Relaxed structures from a DFT study of Co at the Σ19 (331)[1-10] symmetric tilt grain boundary in fcc Cu

They can include metastable forms and reference structures, such as a clean host or a free molecule. Learned potentials proposed many of the starting structures, and made any amorphous part.

A periodic cell (CoCu223, net moment 1.8 μB), relaxed in r2SCAN with the first 40 atoms held:
224
Lattice="10.1135 0 0 5.0567 11.0209 0 0 0 23.4153" pbc="T T T"
Cu 6.321 10.588 0.041
Cu 8.849 10.588 0.041
Cu 11.377 10.588 0.041
Cu 13.906 10.588 0.041
Cu 3.793 7.366 0.924
Cu 6.321 7.366 0.924
Cu 8.849 7.366 0.924
Cu 11.377 7.366 0.924
Cu 2.528 1.456 1.102
Cu 5.057 1.456 1.102
Cu 7.585 1.456 1.102
Cu 10.113 1.456 1.102
Cu 3.793 3.481 1.735
Cu 6.321 3.481 1.735
Cu 8.849 3.481 1.735
Cu 11.377 3.481 1.735
Cu 5.057 9.271 1.764
Cu 7.585 9.271 1.764
Cu 10.113 9.271 1.764
Cu 12.641 9.271 1.764
Cu 2.528 3.761 21.651
Cu 5.057 3.761 21.651
Cu 7.585 3.761 21.651
Cu 10.113 3.761 21.651
Cu 6.321 8.992 21.681
Cu 8.849 8.992 21.681
Cu 11.377 8.992 21.681
Cu 13.906 8.992 21.681
Cu 5.057 6.966 22.313
Cu 7.585 6.966 22.313
Cu 10.113 6.966 22.313
Cu 12.641 6.966 22.313
Cu 1.264 1.856 22.492
Cu 3.793 1.856 22.492
Cu 6.321 1.856 22.492
Cu 8.849 1.856 22.492
Cu 3.793 5.078 23.374
Cu 6.321 5.078 23.374
Cu 8.849 5.078 23.374
Cu 11.377 5.078 23.374
Cu 5.056 5.629 2.312
Cu 7.584 5.629 2.312
Cu 10.112 5.628 2.312
Cu 12.641 5.629 2.312
Cu 1.262 0.13 2.716
Cu 3.791 0.129 2.717
Cu 6.319 0.129 2.717
Cu 8.847 0.129 2.717
Cu 3.791 7.697 3.339
Cu 6.318 7.696 3.34
Cu 8.846 7.697 3.339
Cu 11.375 7.697 3.339
Cu 2.527 2.155 3.484
Cu 5.056 2.155 3.484
Cu 7.583 2.155 3.484
Cu 10.112 2.155 3.484
Cu 3.792 4.243 4.118
Cu 6.319 4.244 4.118
Cu 8.847 4.243 4.117
Cu 11.376 4.244 4.116
Cu 5.055 9.691 4.282
Cu 7.582 9.691 4.282
Cu 10.111 9.691 4.283
Cu 12.64 9.69 4.283
Cu 5.055 6.255 4.922
Cu 7.584 6.255 4.921
Cu 10.111 6.255 4.919
Cu 12.641 6.255 4.919
Cu 1.262 0.688 5.145
Cu 3.791 0.688 5.145
Cu 6.319 0.688 5.145
Cu 8.848 0.688 5.145
Cu 2.527 2.75 5.853
Cu 5.055 2.75 5.854
Cu 7.583 2.749 5.854
Cu 10.111 2.75 5.853
Cu 3.791 8.259 5.853
Cu 6.319 8.258 5.854
Cu 8.846 8.259 5.853
Cu 11.375 8.257 5.852
Cu 3.789 4.81 6.566
Cu 6.318 4.81 6.563
Cu 8.848 4.81 6.566
Cu 11.375 4.811 6.565
Cu 5.054 10.263 6.785
Cu 7.582 10.263 6.785
Cu 10.111 10.262 6.785
Cu 12.639 10.262 6.785
Cu 5.055 6.826 7.426
Cu 7.582 6.826 7.426
Cu 10.111 6.827 7.424
Cu 12.641 6.827 7.425
Cu 1.261 1.254 7.587
Cu 3.79 1.254 7.587
Cu 6.318 1.254 7.589
Cu 8.846 1.254 7.587
Cu 2.526 3.342 8.224
Cu 5.055 3.344 8.224
Cu 7.582 3.344 8.224
Cu 10.11 3.342 8.225
Cu 6.319 8.821 8.367
Cu 8.846 8.823 8.366
Cu 11.376 8.82 8.365
Cu 13.906 8.824 8.366
Cu 3.789 5.369 8.999
Cu 6.318 5.369 8.995
Cu 8.848 5.37 8.999
Co 11.375 5.37 9.007
Cu 5.053 10.889 9.392
Cu 7.581 10.888 9.391
Cu 10.11 10.888 9.39
Cu 12.638 10.888 9.391
Cu 5.053 7.252 9.945
Cu 7.58 7.252 9.945
Cu 10.107 7.259 9.943
Cu 12.64 7.26 9.944
Cu 1.259 2.009 9.966
Cu 3.791 2.008 9.968
Cu 6.316 2.012 9.97
Cu 8.841 2.008 9.969
Cu 2.527 4.023 10.612
Cu 5.053 4.034 10.609
Cu 7.58 4.035 10.609
Cu 10.106 4.023 10.612
Cu 6.314 9.156 10.784
Cu 8.839 9.161 10.783
Cu 11.37 9.162 10.781
Cu 13.902 9.162 10.783
Cu 3.782 5.928 11.66
Cu 6.314 5.93 11.665
Cu 8.846 5.928 11.66
Cu 11.371 5.925 11.652
Cu 1.266 0.42 11.751
Cu 3.794 0.423 11.753
Cu 6.323 0.422 11.753
Cu 8.852 0.423 11.754
Cu 3.797 3.649 12.641
Cu 6.322 3.649 12.638
Cu 8.847 3.649 12.64
Cu 11.379 3.65 12.64
Cu 10.111 9.55 12.809
Cu 12.64 9.549 12.808
Cu 5.055 9.551 12.811
Cu 7.583 9.551 12.811
Cu 3.792 7.525 13.44
Cu 6.32 7.527 13.442
Cu 8.847 7.525 13.44
Cu 11.376 7.523 13.438
Cu 2.529 1.743 13.472
Cu 5.058 1.742 13.474
Cu 7.585 1.742 13.474
Cu 10.115 1.743 13.472
Cu 2.528 5.382 14.025
Cu 5.056 5.383 14.024
Cu 7.585 5.383 14.024
Cu 10.113 5.382 14.024
Cu 6.321 10.882 14.423
Cu 8.849 10.881 14.423
Cu 11.378 10.88 14.423
Cu 13.906 10.881 14.423
Cu 3.793 3.311 15.052
Cu 6.321 3.312 15.051
Cu 8.85 3.312 15.052
Cu 11.378 3.312 15.052
Cu 5.057 8.856 15.192
Cu 7.586 8.856 15.192
Cu 10.114 8.855 15.19
Cu 12.643 8.855 15.19
Cu 3.793 6.768 15.825
Cu 6.321 6.768 15.825
Cu 8.85 6.768 15.825
Cu 11.378 6.768 15.825
Cu 2.528 1.317 15.992
Cu 5.056 1.317 15.992
Cu 7.585 1.317 15.992
Cu 10.113 1.317 15.992
Cu 2.529 4.755 16.629
Cu 5.057 4.755 16.628
Cu 7.585 4.755 16.628
Cu 10.114 4.755 16.629
Cu 6.321 10.322 16.854
Cu 8.849 10.322 16.854
Cu 11.377 10.322 16.854
Cu 13.906 10.322 16.854
Cu 1.264 2.749 17.562
Cu 3.792 2.749 17.563
Cu 6.321 2.749 17.562
Cu 8.849 2.749 17.563
Cu 5.056 8.261 17.562
Cu 7.585 8.261 17.562
Cu 10.113 8.261 17.561
Cu 12.641 8.261 17.561
Cu 3.792 6.2 18.269
Cu 6.32 6.199 18.269
Cu 8.849 6.2 18.269
Cu 11.377 6.2 18.269
Cu 2.528 0.746 18.497
Cu 5.056 0.746 18.497
Cu 7.584 0.746 18.497
Cu 10.113 0.746 18.496
Cu 2.528 4.182 19.132
Cu 5.056 4.182 19.131
Cu 7.585 4.182 19.131
Cu 10.113 4.182 19.132
Cu 6.32 9.754 19.3
Cu 8.848 9.754 19.3
Cu 11.377 9.754 19.299
Cu 13.905 9.754 19.3
Cu 5.055 7.665 19.932
Cu 7.583 7.665 19.932
Cu 10.112 7.665 19.931
Cu 12.64 7.665 19.931
Cu 1.264 2.188 20.076
Cu 3.792 2.188 20.076
Cu 6.32 2.188 20.076
Cu 8.849 2.188 20.076
Cu 3.792 5.64 20.698
Cu 6.32 5.64 20.698
Cu 8.848 5.64 20.698
Cu 11.377 5.64 20.698
Cu 2.528 0.12 21.102
Cu 5.056 0.119 21.103
Cu 7.585 0.119 21.102
Cu 10.113 0.119 21.102

A periodic cell (CoCu223, net moment 1.9 μB), relaxed in r2SCAN with the first 40 atoms held:
224
Lattice="10.1135 0 0 5.0567 11.0209 0 0 0 23.4153" pbc="T T T"
Cu 6.321 10.588 0.041
Cu 8.849 10.588 0.041
Cu 11.377 10.588 0.041
Cu 13.906 10.588 0.041
Cu 3.793 7.366 0.924
Cu 6.321 7.366 0.924
Cu 8.849 7.366 0.924
Cu 11.377 7.366 0.924
Cu 2.528 1.456 1.102
Cu 5.057 1.456 1.102
Cu 7.585 1.456 1.102
Cu 10.113 1.456 1.102
Cu 3.793 3.481 1.735
Cu 6.321 3.481 1.735
Cu 8.849 3.481 1.735
Cu 11.377 3.481 1.735
Cu 5.057 9.271 1.764
Cu 7.585 9.271 1.764
Cu 10.113 9.271 1.764
Cu 12.641 9.271 1.764
Cu 2.528 3.761 21.651
Cu 5.057 3.761 21.651
Cu 7.585 3.761 21.651
Cu 10.113 3.761 21.651
Cu 6.321 8.992 21.681
Cu 8.849 8.992 21.681
Cu 11.377 8.992 21.681
Cu 13.906 8.992 21.681
Cu 5.057 6.966 22.313
Cu 7.585 6.966 22.313
Cu 10.113 6.966 22.313
Cu 12.641 6.966 22.313
Cu 1.264 1.856 22.492
Cu 3.793 1.856 22.492
Cu 6.321 1.856 22.492
Cu 8.849 1.856 22.492
Cu 3.793 5.078 23.374
Cu 6.321 5.078 23.374
Cu 8.849 5.078 23.374
Cu 11.377 5.078 23.374
Cu 5.056 5.628 2.312
Cu 7.584 5.629 2.311
Cu 10.113 5.628 2.312
Cu 12.641 5.629 2.311
Cu 1.262 0.129 2.717
Cu 3.791 0.129 2.717
Cu 6.319 0.129 2.717
Cu 8.848 0.129 2.717
Cu 3.791 7.696 3.339
Cu 6.318 7.696 3.339
Cu 8.847 7.697 3.339
Cu 11.375 7.696 3.34
Cu 2.527 2.154 3.485
Cu 5.055 2.154 3.485
Cu 7.583 2.154 3.485
Cu 10.112 2.154 3.482
Cu 3.791 4.242 4.117
Cu 6.32 4.242 4.117
Cu 8.847 4.243 4.115
Cu 11.377 4.243 4.115
Cu 5.055 9.69 4.283
Cu 7.583 9.69 4.283
Cu 10.111 9.69 4.284
Cu 12.639 9.69 4.283
Cu 5.055 6.254 4.92
Cu 7.583 6.255 4.92
Cu 10.112 6.254 4.919
Cu 12.641 6.255 4.92
Cu 1.263 0.686 5.144
Cu 3.791 0.687 5.147
Cu 6.319 0.686 5.147
Cu 8.847 0.686 5.145
Cu 2.525 2.747 5.857
Cu 5.055 2.748 5.855
Cu 7.584 2.747 5.856
Cu 10.111 2.748 5.851
Cu 3.79 8.258 5.853
Cu 6.319 8.258 5.853
Cu 8.848 8.257 5.853
Cu 11.375 8.257 5.853
Cu 3.79 4.809 6.562
Cu 6.317 4.809 6.562
Cu 8.846 4.807 6.562
Cu 11.375 4.808 6.563
Cu 5.054 10.261 6.786
Cu 7.584 10.26 6.786
Cu 10.111 10.261 6.787
Cu 12.638 10.26 6.787
Cu 5.055 6.826 7.424
Cu 7.583 6.827 7.424
Cu 10.111 6.823 7.424
Cu 12.641 6.827 7.424
Cu 1.263 1.251 7.589
Cu 3.791 1.252 7.592
Cu 6.317 1.252 7.592
Cu 8.845 1.251 7.59
Cu 2.527 3.341 8.227
Cu 5.054 3.342 8.225
Cu 7.581 3.342 8.226
Co 10.111 3.338 8.234
Cu 6.32 8.822 8.367
Cu 8.848 8.821 8.367
Cu 11.376 8.82 8.368
Cu 13.905 8.822 8.367
Cu 3.791 5.369 8.992
Cu 6.318 5.368 8.992
Cu 8.847 5.369 8.994
Cu 11.376 5.369 8.993
Cu 5.053 10.891 9.394
Cu 7.583 10.887 9.397
Cu 10.11 10.887 9.397
Cu 12.637 10.886 9.398
Cu 5.053 7.25 9.941
Cu 10.109 7.25 9.941
Cu 7.58 7.25 9.942
Cu 12.639 7.251 9.941
Cu 1.263 2.013 9.976
Cu 3.79 2.014 9.976
Cu 6.315 2.014 9.975
Cu 8.842 2.012 9.976
Cu 2.524 4.039 10.607
Cu 5.053 4.04 10.607
Cu 7.581 4.039 10.607
Cu 10.11 4.04 10.613
Cu 8.842 9.15 10.785
Cu 11.37 9.149 10.786
Cu 6.312 9.154 10.784
Cu 13.901 9.154 10.784
Cu 3.786 5.932 11.664
Cu 6.314 5.932 11.664
Cu 8.842 5.934 11.665
Cu 11.372 5.934 11.665
Cu 1.266 0.416 11.755
Cu 3.793 0.417 11.751
Cu 6.325 0.417 11.75
Cu 8.851 0.416 11.755
Cu 3.794 3.65 12.635
Cu 6.322 3.649 12.634
Cu 8.849 3.651 12.638
Cu 11.38 3.651 12.638
Cu 5.055 9.548 12.811
Cu 7.583 9.548 12.811
Cu 12.64 9.548 12.811
Cu 10.111 9.551 12.811
Cu 3.792 7.525 13.445
Cu 6.32 7.525 13.445
Cu 8.849 7.527 13.445
Cu 11.376 7.527 13.445
Cu 2.529 1.743 13.47
Cu 5.058 1.741 13.469
Cu 7.586 1.742 13.47
Cu 10.115 1.743 13.472
Cu 2.529 5.381 14.025
Cu 5.056 5.381 14.026
Cu 7.584 5.382 14.025
Cu 10.113 5.382 14.024
Cu 6.321 10.882 14.423
Cu 8.849 10.882 14.423
Cu 11.378 10.882 14.423
Cu 13.906 10.882 14.423
Cu 3.793 3.311 15.048
Cu 6.321 3.31 15.048
Cu 8.849 3.311 15.05
Cu 11.378 3.311 15.05
Cu 5.058 8.857 15.193
Cu 7.586 8.857 15.193
Cu 10.115 8.857 15.193
Cu 12.643 8.857 15.193
Cu 3.793 6.768 15.826
Cu 6.322 6.768 15.826
Cu 8.85 6.768 15.826
Cu 11.378 6.768 15.826
Cu 2.528 1.317 15.991
Cu 5.057 1.317 15.991
Cu 7.585 1.317 15.991
Cu 10.113 1.317 15.992
Cu 2.529 4.753 16.627
Cu 5.057 4.753 16.628
Cu 7.585 4.753 16.627
Cu 10.114 4.754 16.627
Cu 6.321 10.323 16.855
Cu 8.849 10.323 16.855
Cu 11.377 10.323 16.855
Cu 13.906 10.323 16.855
Cu 1.264 2.749 17.562
Cu 3.793 2.749 17.562
Cu 6.321 2.749 17.562
Cu 8.849 2.749 17.562
Cu 5.056 8.261 17.563
Cu 7.585 8.261 17.563
Cu 10.113 8.261 17.563
Cu 12.641 8.261 17.562
Cu 3.792 6.199 18.269
Cu 6.321 6.199 18.269
Cu 8.849 6.199 18.269
Cu 11.377 6.199 18.269
Cu 2.528 0.747 18.497
Cu 5.056 0.746 18.497
Cu 7.584 0.746 18.497
Cu 10.113 0.746 18.497
Cu 2.528 4.182 19.131
Cu 5.057 4.182 19.131
Cu 7.585 4.182 19.131
Cu 10.113 4.182 19.131
Cu 6.32 9.754 19.3
Cu 8.848 9.754 19.3
Cu 11.377 9.754 19.3
Cu 13.905 9.754 19.3
Cu 5.055 7.665 19.932
Cu 7.584 7.665 19.932
Cu 10.112 7.665 19.932
Cu 12.64 7.665 19.931
Cu 1.264 2.189 20.076
Cu 3.792 2.189 20.076
Cu 6.32 2.188 20.076
Cu 8.849 2.188 20.076
Cu 3.792 5.64 20.698
Cu 6.32 5.64 20.698
Cu 8.849 5.64 20.698
Cu 11.377 5.64 20.698
Cu 2.528 0.12 21.102
Cu 5.056 0.119 21.102
Cu 7.585 0.119 21.102
Cu 10.113 0.119 21.103

A periodic cell (CoCu223, net moment 1.9 μB), relaxed in r2SCAN with the first 40 atoms held:
224
Lattice="10.1135 0 0 5.0567 11.0209 0 0 0 23.4153" pbc="T T T"
Cu 6.321 10.588 0.041
Cu 8.849 10.588 0.041
Cu 11.377 10.588 0.041
Cu 13.906 10.588 0.041
Cu 3.793 7.366 0.924
Cu 6.321 7.366 0.924
Cu 8.849 7.366 0.924
Cu 11.377 7.366 0.924
Cu 2.528 1.456 1.102
Cu 5.057 1.456 1.102
Cu 7.585 1.456 1.102
Cu 10.113 1.456 1.102
Cu 3.793 3.481 1.735
Cu 6.321 3.481 1.735
Cu 8.849 3.481 1.735
Cu 11.377 3.481 1.735
Cu 5.057 9.271 1.764
Cu 7.585 9.271 1.764
Cu 10.113 9.271 1.764
Cu 12.641 9.271 1.764
Cu 2.528 3.761 21.651
Cu 5.057 3.761 21.651
Cu 7.585 3.761 21.651
Cu 10.113 3.761 21.651
Cu 6.321 8.992 21.681
Cu 8.849 8.992 21.681
Cu 11.377 8.992 21.681
Cu 13.906 8.992 21.681
Cu 5.057 6.966 22.313
Cu 7.585 6.966 22.313
Cu 10.113 6.966 22.313
Cu 12.641 6.966 22.313
Cu 1.264 1.856 22.492
Cu 3.793 1.856 22.492
Cu 6.321 1.856 22.492
Cu 8.849 1.856 22.492
Cu 3.793 5.078 23.374
Cu 6.321 5.078 23.374
Cu 8.849 5.078 23.374
Cu 11.377 5.078 23.374
Cu 5.056 5.629 2.312
Cu 7.584 5.629 2.312
Cu 10.112 5.629 2.311
Cu 12.641 5.629 2.311
Cu 1.262 0.129 2.717
Cu 3.791 0.129 2.716
Cu 6.319 0.129 2.717
Cu 8.848 0.129 2.717
Cu 3.79 7.697 3.34
Cu 6.318 7.697 3.34
Cu 8.846 7.697 3.34
Cu 11.375 7.697 3.339
Cu 2.526 2.155 3.483
Cu 5.055 2.155 3.484
Cu 7.583 2.154 3.484
Cu 10.112 2.155 3.483
Cu 3.791 4.243 4.116
Cu 6.319 4.244 4.117
Cu 8.847 4.243 4.116
Cu 11.376 4.243 4.116
Cu 5.054 9.691 4.284
Cu 7.583 9.691 4.284
Cu 10.11 9.691 4.281
Cu 12.64 9.691 4.282
Cu 5.054 6.256 4.92
Cu 7.584 6.256 4.92
Cu 10.111 6.254 4.918
Cu 12.64 6.254 4.918
Cu 1.262 0.688 5.146
Cu 3.789 0.689 5.145
Cu 6.319 0.687 5.146
Cu 8.848 0.689 5.145
Cu 2.526 2.749 5.854
Cu 5.055 2.748 5.855
Cu 7.582 2.747 5.855
Cu 10.111 2.749 5.854
Cu 3.789 8.26 5.856
Cu 6.318 8.259 5.854
Cu 8.848 8.259 5.855
Cu 11.375 8.259 5.851
Cu 3.79 4.809 6.561
Cu 6.318 4.809 6.562
Cu 8.845 4.809 6.561
Cu 11.375 4.808 6.561
Cu 5.054 10.263 6.787
Cu 7.58 10.263 6.786
Cu 10.108 10.264 6.784
Cu 12.641 10.264 6.785
Cu 5.056 6.827 7.424
Cu 7.582 6.826 7.424
Cu 10.11 6.825 7.423
Cu 12.64 6.826 7.423
Cu 1.26 1.254 7.592
Cu 3.788 1.254 7.591
Cu 6.317 1.25 7.594
Cu 8.847 1.255 7.591
Cu 2.525 3.343 8.224
Cu 5.054 3.342 8.224
Cu 7.581 3.342 8.224
Cu 10.11 3.344 8.225
Cu 6.319 8.822 8.368
Cu 8.845 8.823 8.367
Co 11.375 8.82 8.371
Cu 13.906 8.822 8.368
Cu 3.791 5.368 8.991
Cu 6.318 5.369 8.992
Cu 8.845 5.367 8.992
Cu 11.375 5.37 8.991
Cu 5.053 10.89 9.398
Cu 7.581 10.89 9.398
Cu 10.11 10.885 9.398
Cu 12.637 10.886 9.398
Cu 5.053 7.249 9.944
Cu 7.58 7.249 9.943
Cu 10.106 7.248 9.943
Cu 12.64 7.249 9.944
Cu 1.259 2.016 9.973
Cu 3.787 2.015 9.973
Cu 6.315 2.014 9.974
Cu 8.843 2.015 9.973
Cu 2.524 4.04 10.607
Cu 5.052 4.039 10.606
Cu 7.58 4.039 10.606
Cu 10.109 4.041 10.607
Cu 11.371 9.147 10.796
Cu 6.314 9.153 10.785
Cu 8.843 9.153 10.785
Cu 13.898 9.153 10.786
Cu 3.787 5.93 11.666
Cu 6.314 5.931 11.665
Cu 8.841 5.93 11.666
Cu 11.37 5.932 11.667
Cu 1.266 0.42 11.751
Cu 3.794 0.421 11.751
Cu 6.323 0.42 11.754
Cu 8.852 0.421 11.752
Cu 3.794 3.648 12.635
Cu 6.322 3.648 12.634
Cu 8.85 3.647 12.634
Cu 11.379 3.648 12.634
Cu 5.055 9.553 12.811
Cu 7.583 9.553 12.81
Cu 10.11 9.554 12.815
Cu 12.642 9.554 12.815
Cu 3.792 7.528 13.442
Cu 6.32 7.528 13.442
Cu 8.849 7.528 13.442
Cu 11.377 7.53 13.444
Cu 2.529 1.742 13.472
Cu 5.058 1.742 13.472
Cu 7.586 1.742 13.472
Cu 10.115 1.742 13.472
Cu 2.528 5.383 14.023
Cu 5.056 5.382 14.024
Cu 7.584 5.381 14.024
Cu 10.113 5.383 14.023
Cu 6.321 10.882 14.425
Cu 8.848 10.883 14.426
Cu 11.378 10.883 14.426
Cu 13.908 10.883 14.425
Cu 3.793 3.312 15.048
Cu 6.321 3.311 15.049
Cu 8.85 3.312 15.049
Cu 11.378 3.313 15.049
Cu 5.058 8.857 15.192
Cu 7.586 8.857 15.192
Cu 10.114 8.857 15.194
Cu 12.644 8.857 15.194
Cu 3.793 6.768 15.824
Cu 6.322 6.768 15.824
Cu 8.85 6.768 15.825
Cu 11.378 6.769 15.825
Cu 2.528 1.319 15.993
Cu 5.056 1.319 15.993
Cu 7.585 1.318 15.993
Cu 10.113 1.319 15.993
Cu 2.529 4.755 16.627
Cu 5.057 4.754 16.627
Cu 7.585 4.754 16.627
Cu 10.114 4.755 16.627
Cu 6.321 10.323 16.855
Cu 8.849 10.323 16.856
Cu 11.377 10.323 16.856
Cu 13.906 10.323 16.856
Cu 6.321 2.75 17.562
Cu 1.264 2.751 17.562
Cu 3.792 2.751 17.562
Cu 8.849 2.751 17.562
Cu 5.057 8.261 17.562
Cu 7.585 8.261 17.562
Cu 10.113 8.261 17.563
Cu 12.642 8.261 17.563
Cu 3.792 6.2 18.268
Cu 6.321 6.199 18.268
Cu 8.849 6.199 18.269
Cu 11.377 6.199 18.269
Cu 2.528 0.747 18.497
Cu 5.056 0.747 18.498
Cu 7.584 0.747 18.497
Cu 10.113 0.747 18.497
Cu 2.528 4.183 19.131
Cu 5.057 4.183 19.131
Cu 7.585 4.182 19.131
Cu 10.113 4.182 19.131
Cu 6.32 9.755 19.3
Cu 8.848 9.754 19.3
Cu 11.377 9.754 19.3
Cu 13.905 9.754 19.3
Cu 5.055 7.665 19.931
Cu 7.583 7.665 19.931
Cu 10.112 7.665 19.932
Cu 12.64 7.665 19.932
Cu 1.264 2.189 20.077
Cu 3.792 2.189 20.077
Cu 6.32 2.189 20.077
Cu 8.849 2.189 20.076
Cu 3.792 5.64 20.698
Cu 6.32 5.64 20.698
Cu 8.848 5.64 20.698
Cu 11.377 5.64 20.698
Cu 2.528 0.12 21.102
Cu 5.056 0.119 21.103
Cu 7.585 0.119 21.103
Cu 10.113 0.12 21.102

A periodic cell (CoCu223, net moment 1.9 μB), relaxed in r2SCAN with the first 40 atoms held:
224
Lattice="10.1135 0 0 5.0567 11.0209 0 0 0 23.4153" pbc="T T T"
Cu 6.321 10.588 0.041
Cu 8.849 10.588 0.041
Cu 11.377 10.588 0.041
Cu 13.906 10.588 0.041
Cu 3.793 7.366 0.924
Cu 6.321 7.366 0.924
Cu 8.849 7.366 0.924
Cu 11.377 7.366 0.924
Cu 2.528 1.456 1.102
Cu 5.057 1.456 1.102
Cu 7.585 1.456 1.102
Cu 10.113 1.456 1.102
Cu 3.793 3.481 1.735
Cu 6.321 3.481 1.735
Cu 8.849 3.481 1.735
Cu 11.377 3.481 1.735
Cu 5.057 9.271 1.764
Cu 7.585 9.271 1.764
Cu 10.113 9.271 1.764
Cu 12.641 9.271 1.764
Cu 2.528 3.761 21.651
Cu 5.057 3.761 21.651
Cu 7.585 3.761 21.651
Cu 10.113 3.761 21.651
Cu 6.321 8.992 21.681
Cu 8.849 8.992 21.681
Cu 11.377 8.992 21.681
Cu 13.906 8.992 21.681
Cu 5.057 6.966 22.313
Cu 7.585 6.966 22.313
Cu 10.113 6.966 22.313
Cu 12.641 6.966 22.313
Cu 1.264 1.856 22.492
Cu 3.793 1.856 22.492
Cu 6.321 1.856 22.492
Cu 8.849 1.856 22.492
Cu 3.793 5.078 23.374
Cu 6.321 5.078 23.374
Cu 8.849 5.078 23.374
Cu 11.377 5.078 23.374
Cu 5.056 5.629 2.312
Cu 7.584 5.629 2.311
Cu 10.113 5.629 2.311
Cu 12.641 5.629 2.311
Cu 1.263 0.129 2.717
Cu 3.791 0.129 2.717
Cu 6.319 0.129 2.717
Cu 8.847 0.128 2.717
Cu 3.791 7.698 3.339
Cu 6.318 7.698 3.339
Cu 8.847 7.697 3.339
Cu 11.375 7.697 3.339
Cu 2.527 2.154 3.484
Cu 5.055 2.154 3.484
Cu 7.583 2.154 3.484
Cu 10.112 2.153 3.48
Cu 3.791 4.243 4.116
Cu 6.32 4.243 4.116
Cu 8.848 4.243 4.115
Cu 11.377 4.243 4.115
Cu 5.054 9.691 4.283
Cu 7.584 9.691 4.284
Cu 10.111 9.69 4.284
Cu 12.639 9.69 4.284
Cu 5.055 6.256 4.92
Cu 7.583 6.256 4.918
Cu 10.112 6.256 4.919
Cu 12.641 6.256 4.918
Cu 1.263 0.687 5.146
Cu 3.791 0.687 5.146
Cu 6.319 0.687 5.146
Cu 8.848 0.687 5.146
Cu 10.111 2.748 5.845
Cu 2.526 2.748 5.855
Cu 5.055 2.748 5.854
Cu 7.583 2.748 5.854
Cu 3.791 8.26 5.853
Cu 6.319 8.26 5.853
Cu 8.848 8.258 5.855
Cu 11.375 8.258 5.855
Cu 3.79 4.81 6.561
Cu 6.318 4.81 6.561
Cu 8.846 4.81 6.557
Cu 11.377 4.81 6.557
Cu 5.054 10.263 6.788
Cu 7.583 10.262 6.787
Cu 10.111 10.262 6.788
Cu 12.639 10.262 6.787
Cu 5.055 6.829 7.422
Cu 7.583 6.826 7.422
Cu 10.111 6.823 7.426
Cu 12.64 6.826 7.422
Cu 1.262 1.254 7.591
Cu 3.79 1.252 7.592
Cu 6.318 1.252 7.592
Cu 8.846 1.253 7.59
Cu 2.528 3.342 8.224
Cu 5.054 3.342 8.224
Cu 7.58 3.341 8.224
Cu 10.111 3.344 8.21
Cu 6.32 8.823 8.367
Cu 8.848 8.821 8.369
Cu 11.376 8.821 8.368
Cu 13.904 8.824 8.367
Cu 3.793 5.369 8.988
Cu 6.316 5.369 8.989
Cu 8.843 5.358 8.991
Cu 11.378 5.358 8.991
Cu 5.053 10.895 9.399
Cu 7.58 10.892 9.398
Cu 10.11 10.884 9.398
Cu 12.64 10.892 9.398
Cu 7.579 7.248 9.937
Cu 10.109 7.239 9.941
Cu 12.639 7.248 9.937
Cu 5.053 7.252 9.938
Cu 1.256 2.033 9.973
Cu 3.789 2.011 9.972
Cu 6.314 2.011 9.971
Cu 8.848 2.032 9.972
Cu 2.542 4.043 10.61
Cu 5.052 4.038 10.606
Cu 7.563 4.041 10.61
Co 10.108 4.064 10.642
Cu 8.843 9.146 10.786
Cu 11.37 9.146 10.786
Cu 6.315 9.153 10.785
Cu 13.899 9.153 10.785
Cu 1.267 0.426 11.745
Cu 3.796 0.417 11.749
Cu 6.323 0.417 11.75
Cu 8.852 0.426 11.745
Cu 3.792 5.938 11.666
Cu 6.309 5.937 11.665
Cu 8.831 5.936 11.667
Cu 11.382 5.936 11.667
Cu 8.838 3.646 12.639
Cu 11.391 3.645 12.638
Cu 3.8 3.653 12.641
Cu 6.316 3.653 12.642
Cu 5.055 9.557 12.809
Cu 7.582 9.556 12.81
Cu 10.112 9.553 12.811
Cu 12.642 9.557 12.81
Cu 3.791 7.531 13.444
Cu 6.321 7.531 13.444
Cu 8.847 7.532 13.445
Cu 11.379 7.532 13.445
Cu 2.534 1.74 13.474
Cu 5.058 1.739 13.47
Cu 7.582 1.74 13.474
Cu 10.115 1.744 13.467
Cu 2.529 5.384 14.026
Cu 5.056 5.387 14.029
Cu 7.584 5.385 14.027
Cu 10.114 5.382 14.019
Cu 6.321 10.884 14.424
Cu 8.85 10.881 14.426
Cu 11.378 10.881 14.426
Cu 13.907 10.884 14.424
Cu 3.793 3.312 15.05
Cu 6.322 3.312 15.051
Cu 8.849 3.311 15.051
Cu 11.379 3.311 15.051
Cu 5.058 8.858 15.192
Cu 7.586 8.859 15.194
Cu 10.115 8.857 15.194
Cu 12.644 8.859 15.194
Cu 3.793 6.771 15.827
Cu 6.322 6.771 15.827
Cu 8.851 6.769 15.825
Cu 11.378 6.768 15.825
Cu 2.528 1.317 15.993
Cu 5.057 1.319 15.992
Cu 7.585 1.317 15.994
Cu 10.113 1.318 15.991
Cu 2.529 4.755 16.628
Cu 5.057 4.755 16.628
Cu 7.586 4.755 16.628
Cu 10.114 4.755 16.627
Cu 6.321 10.323 16.855
Cu 8.85 10.323 16.856
Cu 11.377 10.323 16.856
Cu 13.906 10.323 16.856
Cu 1.264 2.75 17.562
Cu 3.792 2.751 17.562
Cu 6.321 2.751 17.562
Cu 8.85 2.75 17.562
Cu 5.056 8.262 17.563
Cu 7.585 8.262 17.563
Cu 10.113 8.262 17.563
Cu 12.641 8.262 17.563
Cu 3.792 6.2 18.269
Cu 6.321 6.2 18.269
Cu 8.849 6.2 18.269
Cu 11.377 6.2 18.269
Cu 2.527 0.747 18.498
Cu 5.056 0.747 18.498
Cu 7.585 0.747 18.498
Cu 10.113 0.747 18.498
Cu 2.528 4.183 19.131
Cu 5.056 4.182 19.132
Cu 7.585 4.183 19.131
Cu 10.113 4.183 19.131
Cu 6.32 9.755 19.3
Cu 8.848 9.755 19.3
Cu 11.377 9.755 19.301
Cu 13.905 9.755 19.301
Cu 5.055 7.665 19.932
Cu 7.583 7.665 19.932
Cu 10.112 7.665 19.932
Cu 12.64 7.665 19.932
Cu 1.264 2.189 20.077
Cu 3.792 2.189 20.076
Cu 6.321 2.189 20.076
Cu 8.849 2.189 20.077
Cu 3.792 5.64 20.698
Cu 6.32 5.64 20.698
Cu 8.848 5.64 20.698
Cu 11.377 5.64 20.698
Cu 2.528 0.12 21.103
Cu 5.056 0.12 21.103
Cu 7.585 0.119 21.103
Cu 10.113 0.12 21.103
